Relaxed surfaces of GeP (I4mm)

Miller indices refer to the conventional cell with roughly a = 3.5 Å, c = 5.7 Å. A slab's termination, or an adsorbate's site, needn't be the most stable one. Unless it was free, the lattice is the bulk crystal's, which may come from another functional.

A (101) slab (5 Ge and 5 P atoms), relaxed in r2SCAN with the first 4 atoms held:
10
Lattice="3.5378 0 0 -1.7689 3.3603 0 0 0 27.1859" pbc="T T F"
P 0 0.188 11.212
Ge 0 3.021 12.966
P 1.769 1.686 14.22
Ge 0 1.158 15.974
Ge 1.769 3.169 6.843
P 0 1.932 8.085
Ge 1.769 1.538 9.936
P 0 3.266 17.111
Ge 0 3.099 19.443
P 1.769 1.933 20.45

A (100) slab (9 Ge and 9 P atoms), relaxed in r2SCAN:
18
Lattice="3.5378 0 0 0 5.7141 0 0 0 28.0513" pbc="T T F"
Ge 0.952 5.696 6.758
P 0.952 2.375 6.916
Ge 2.721 2.922 8.27
P 2.722 5.246 8.292
Ge 2.745 0.052 10.601
P 2.745 2.38 10.575
Ge 0.977 2.87 12.213
P 0.975 5.274 12.162
Ge 2.744 0.028 14.037
P 2.743 2.416 14.036
Ge 0.978 2.873 15.863
P 0.976 5.277 15.912
Ge 2.743 0.056 17.474
P 2.745 2.385 17.5
Ge 2.741 2.93 19.805
P 2.74 5.254 19.785
P 0.972 2.384 21.157
Ge 0.971 5.705 21.317

A (110) slab (6 Ge and 6 P atoms), relaxed in r2SCAN:
12
Lattice="3.7975 0 0 -0.5016 3.7642 0 0 0 26.4081" pbc="T T F"
P 1.332 2.159 6.935
Ge -0.457 3.725 7.084
Ge 1.663 1.869 9.361
P 3.459 0.296 9.467
P 1.294 2.192 11.984
Ge -0.494 3.758 11.973
P 3.444 0.31 14.424
Ge 1.655 1.876 14.435
P 1.31 2.178 16.941
Ge -0.486 3.751 17.047
Ge 1.692 1.843 19.324
P 3.481 0.277 19.473

A (301) slab (14 Ge and 14 P atoms), relaxed in r2SCAN with the first 12 atoms held:
28
Lattice="3.5378 0 0 -1.7689 8.7518 0 0 0 29.3956" pbc="T T F"
Ge 0 4.909 11.57
P 0 7.242 12.051
Ge 1.769 1.754 12.725
P 1.769 4.087 13.206
Ge 1.769 7.35 13.88
P 0 0.931 14.361
Ge 0 4.194 15.035
P 0 6.527 15.516
Ge 1.769 1.039 16.189
P 1.769 3.372 16.671
Ge 1.769 6.635 17.344
P 0 0.216 17.826
Ge -0.004 8.473 6.902
P 1.761 2.077 7.403
Ge 1.769 5.403 7.665
P 1.765 7.703 8.285
Ge -0.008 2.481 8.81
P 0 4.797 9.149
Ge 1.768 8.05 10.596
P 0 1.598 11.008
Ge -0.001 3.508 18.34
P 0 5.794 18.805
Ge -0.005 0.391 20.184
P -0.009 2.69 20.563
Ge -0.009 6.136 21.126
P -0.005 8.423 21.488
Ge 1.76 2.978 22.143
P 1.759 5.381 22.378
